Relaxed point defects in MgZnSi2As4 (I-4)

Each is one defect in a periodic cell, named by the atoms that it adds and removes. Nearby atoms may have rearranged, and its site needn't be the most stable one. Unless it was free, the lattice is the bulk crystal's, which may come from another functional.

Ga in place of one Si atom (As48GaMg12Si23Zn12, charge -1), relaxed in r2SCAN:
96
Lattice="-8.6127 -8.6127 -5.4465 8.6127 -8.6127 -5.4465 5.7418 -5.7418 10.8931" pbc="T T T"
As 1.567 -15.743 -9.493
Zn -0.004 -14.347 -8.154
As 1.389 -18.554 -6.87
As -4.356 -12.773 -6.863
As 1.384 -12.768 -6.829
Mg 2.863 -14.38 -5.455
Mg -2.865 -14.338 -5.461
Si 0.039 -17.243 -5.447
Si -0.041 -11.473 -5.447
Si 5.726 -11.492 -5.442
Mg -2.875 -8.623 -5.449
Mg 2.866 -8.62 -5.42
Mg 8.608 -8.618 -5.439
As 1.335 -15.881 -4.087
As -1.332 -12.843 -4.09
As -4.461 -10.094 -4.056
As 7.024 -10.097 -4.052
As 4.456 -18.632 -4.043
As 4.432 -12.882 -4.05
As 1.284 -10.101 -4.049
As -1.296 -7.146 -4.05
As 4.453 -7.136 -4.041
Zn -2.866 -11.496 -2.751
Zn 2.87 -17.23 -2.745
Ga 0.001 -14.36 -2.721
Si 5.729 -14.36 -2.719
Zn 2.866 -11.488 -2.692
Zn 8.61 -11.501 -2.746
Si -5.75 -8.622 -2.728
Si -0.003 -8.629 -2.717
Si 5.755 -8.605 -2.707
Zn -2.872 -5.749 -2.727
Zn 2.861 -5.747 -2.722
As 4.262 -21.39 -1.384
As -1.518 -15.693 -1.354
As 4.259 -15.649 -1.388
As 7.213 -13.06 -1.402
As 1.515 -13.023 -1.358
As -1.477 -9.928 -1.389
As 4.271 -9.899 -1.398
As -4.259 -7.331 -1.412
As 1.474 -7.327 -1.396
As 7.238 -7.326 -1.384
As -1.486 -4.176 -1.387
Mg 5.734 -17.226 0
Si 2.883 -14.313 0.002
Si 8.612 -14.347 0
Mg 0.019 -11.497 0.019
Mg 5.744 -11.477 0.005
Si -2.871 -8.626 -0.004
Si 2.872 -8.613 0.006
Mg -0.005 -5.758 0
Si 2.864 -2.877 -0.007
As 4.161 -18.702 1.403
As 1.583 -15.734 1.379
As 7.317 -15.744 1.393
As -1.589 -12.984 1.386
As 4.185 -12.953 1.417
As 9.901 -12.955 1.403
As 1.578 -9.995 1.418
As 7.319 -10.001 1.395
As -1.587 -7.226 1.399
As 4.175 -7.222 1.391
As 1.579 -4.283 1.384
Si 2.866 -17.206 2.716
Si 8.6 -17.226 2.733
Zn -0.007 -14.364 2.71
Zn 5.753 -14.339 2.729
Zn 11.468 -14.347 2.74
Si -2.866 -11.502 2.719
Si 2.869 -11.49 2.735
Si 8.61 -11.47 2.732
Zn -0.007 -8.607 2.733
Si 2.883 -5.744 2.725
Zn 5.739 -8.61 2.752
As 4.353 -15.906 4.023
As 10.076 -15.931 4.059
As 1.385 -12.791 4.051
As 7.152 -12.778 4.066
As -1.4 -10.196 4.052
As 4.339 -10.2 4.056
As 10.088 -10.179 4.059
As 1.396 -7.034 4.055
As 4.35 -4.452 4.056
Si -0.003 -11.489 5.448
Si 5.737 -11.492 5.449
Si 5.724 -5.786 5.449
Mg 2.875 -2.876 5.444
Si 11.476 -11.477 5.452
Mg 2.869 -8.618 5.453
Mg 8.59 -8.611 5.46
As 1.285 -10.092 6.847
As 7.021 -10.105 6.856
As 4.415 -7.134 6.874
Si 5.727 -8.618 8.177
As 7.21 -7.319 9.495

Ga in place of one Si atom (As48GaMg12Si23Zn12, charge +1), relaxed in r2SCAN:
96
Lattice="-8.6127 -8.6127 -5.4465 8.6127 -8.6127 -5.4465 5.7418 -5.7418 10.8931" pbc="T T T"
As 1.56 -15.75 -9.486
Zn -0.003 -14.351 -8.159
As 1.393 -18.558 -6.857
As -4.359 -12.778 -6.85
As 1.372 -12.776 -6.824
Mg 2.876 -14.368 -5.455
Si -0.035 -11.465 -5.449
Si 5.733 -11.479 -5.433
Mg -2.882 -8.622 -5.438
Mg 2.865 -8.615 -5.428
As 1.334 -15.887 -4.087
As -1.362 -12.82 -4.089
As 4.455 -18.647 -4.047
As 4.44 -12.886 -4.05
As -4.466 -10.089 -4.045
As 1.291 -10.095 -4.049
As 7.038 -10.096 -4.044
As -1.309 -7.138 -4.039
As 4.452 -7.125 -4.046
Zn 2.884 -17.248 -2.756
Ga -0.002 -14.37 -2.722
Si 5.741 -14.36 -2.714
Zn -2.881 -11.479 -2.732
Zn 2.882 -11.48 -2.707
Zn 8.61 -11.502 -2.732
Si -5.761 -8.619 -2.714
Si -0.008 -8.622 -2.726
Si 5.756 -8.602 -2.724
Zn 2.861 -5.752 -2.727
Zn -2.882 -5.737 -2.716
As 4.265 -21.394 -1.387
As 4.259 -15.664 -1.402
As 7.222 -13.066 -1.392
As 1.524 -13.002 -1.366
As -1.478 -9.911 -1.387
As 4.283 -9.898 -1.405
As -4.257 -7.339 -1.399
As 1.471 -7.328 -1.397
As 7.239 -7.324 -1.385
As -1.491 -4.177 -1.378
Si 2.875 -20.09 -0.003
Mg 5.745 -17.232 -0.002
Si 8.615 -14.353 0.012
Si 2.887 -14.336 -0.01
Mg -0.004 -11.497 0.018
Mg 5.743 -11.485 -0.007
Si -2.872 -8.622 0.018
Si 2.869 -8.63 -0.008
Si 8.638 -8.647 -0.001
Mg -0.005 -5.753 0.002
Mg 5.74 -5.763 -0.007
Si 2.86 -2.878 0.004
Mg -0.002 -0.009 0.005
As 4.163 -18.699 1.401
As 7.315 -15.754 1.399
As 1.568 -15.734 1.374
As -1.587 -12.982 1.4
As 4.184 -12.954 1.409
As 9.904 -12.96 1.408
As 1.572 -10 1.411
As 7.305 -10.004 1.399
As -1.578 -7.224 1.403
As 4.167 -7.235 1.402
As 1.574 -4.281 1.39
Si 2.866 -17.221 2.715
Si 8.607 -17.229 2.74
Zn 0.002 -14.362 2.718
Zn 5.756 -14.353 2.719
Zn 11.466 -14.344 2.748
Si -2.863 -11.497 2.734
Si 2.858 -11.498 2.726
Si 8.604 -11.48 2.721
Zn -0.007 -8.607 2.734
Si 2.872 -5.751 2.728
Zn 5.725 -8.641 2.753
As 4.335 -15.896 4.024
As 10.086 -10.184 4.045
As 4.349 -4.452 4.048
As 10.078 -15.932 4.067
As 1.379 -12.786 4.059
As 7.143 -12.779 4.059
As -1.388 -10.197 4.053
As 4.327 -10.205 4.061
As 7.056 -7.08 4.086
As 1.391 -7.04 4.059
Si 5.727 -11.502 5.444
Mg 8.601 -8.624 5.446
Mg 2.87 -2.886 5.449
Si -0.009 -11.488 5.464
Mg 2.86 -8.617 5.456
Si 5.708 -5.774 5.47
As 1.287 -10.095 6.854
As 7.015 -10.099 6.853
As 4.404 -7.142 6.879
Si 5.721 -8.616 8.186
As 7.216 -7.318 9.487

Ga in place of one Si atom (As48GaMg12Si23Zn12, atomic moments summing to 0.5 μB), relaxed in r2SCAN:
96
Lattice="-8.6127 -8.6127 -5.4465 8.6127 -8.6127 -5.4465 5.7418 -5.7418 10.8931" pbc="T T T"
As 1.57 -15.746 -9.491
Zn -0.001 -14.351 -8.158
As 1.39 -18.556 -6.863
As -4.352 -12.771 -6.855
As 1.381 -12.773 -6.829
Mg -2.863 -14.36 -5.456
Mg 2.872 -14.375 -5.452
Si -0.035 -11.47 -5.451
Si 0.036 -17.251 -5.443
Si 5.73 -11.489 -5.438
Mg -2.872 -8.62 -5.444
Mg 2.866 -8.618 -5.426
Mg 8.611 -8.619 -5.437
As 1.342 -15.89 -4.079
As -1.349 -12.82 -4.084
As -4.461 -10.086 -4.051
As 7.03 -10.098 -4.051
As 4.467 -18.644 -4.049
As 4.438 -12.885 -4.046
As 1.286 -10.096 -4.049
As -1.297 -7.137 -4.044
As 4.454 -7.131 -4.043
Zn 2.896 -17.242 -2.751
Ga 0.005 -14.368 -2.726
Si 5.741 -14.362 -2.717
Zn -2.875 -11.482 -2.735
Zn 2.87 -11.487 -2.703
Zn 8.61 -11.498 -2.741
Si -5.755 -8.621 -2.719
Si -0.005 -8.625 -2.721
Si 5.758 -8.605 -2.716
Zn -2.875 -5.741 -2.722
Zn 2.866 -5.749 -2.722
As 4.265 -21.392 -1.382
As -1.533 -15.685 -1.358
As 4.261 -15.648 -1.394
As 7.218 -13.059 -1.399
As 1.514 -13.012 -1.358
As -1.474 -9.92 -1.385
As 4.276 -9.903 -1.409
As -4.258 -7.332 -1.409
As 1.476 -7.327 -1.398
As 7.242 -7.327 -1.385
As -1.483 -4.175 -1.384
Si 2.869 -20.088 0.001
Mg 5.741 -17.225 -0.002
Si 2.885 -14.322 -0.004
Si 8.613 -14.349 0.002
Mg 0.011 -11.494 0.023
Mg 5.745 -11.478 -0.002
Si -2.871 -8.62 0.003
Si 2.877 -8.622 -0.003
Mg -0.004 -5.757 0.002
Si 2.864 -2.878 0.004
As 4.164 -18.7 1.399
As 1.571 -15.729 1.374
As 7.322 -15.749 1.395
As -1.585 -12.981 1.393
As 4.189 -12.953 1.412
As 9.902 -12.958 1.403
As 1.579 -9.991 1.418
As 7.314 -10.002 1.4
As -1.579 -7.228 1.4
As 4.175 -7.228 1.401
As 1.575 -4.283 1.388
Si 2.87 -17.21 2.709
Si 8.608 -17.226 2.739
Zn -0.003 -14.359 2.716
Zn 5.76 -14.345 2.722
Zn 11.467 -14.342 2.746
Si -2.862 -11.502 2.73
Si 2.864 -11.496 2.728
Si 8.613 -11.473 2.726
Zn -0.007 -8.606 2.738
Si 2.878 -5.745 2.729
Zn 5.736 -8.626 2.756
As 4.348 -15.9 4.02
As 10.093 -10.176 4.047
As 10.083 -15.929 4.064
As 1.385 -12.79 4.056
As 7.151 -12.776 4.059
As -1.395 -10.196 4.055
As 4.334 -10.204 4.055
As 1.398 -7.037 4.059
As 4.35 -4.452 4.055
Si 5.737 -11.495 5.444
Mg 8.601 -8.618 5.449
Mg 2.873 -2.88 5.448
Si -0.003 -11.487 5.454
Mg 2.867 -8.619 5.456
Si 5.718 -5.777 5.463
As 1.286 -10.093 6.852
As 7.022 -10.099 6.855
As 4.409 -7.133 6.878
Si 5.727 -8.613 8.182
As 7.218 -7.317 9.495
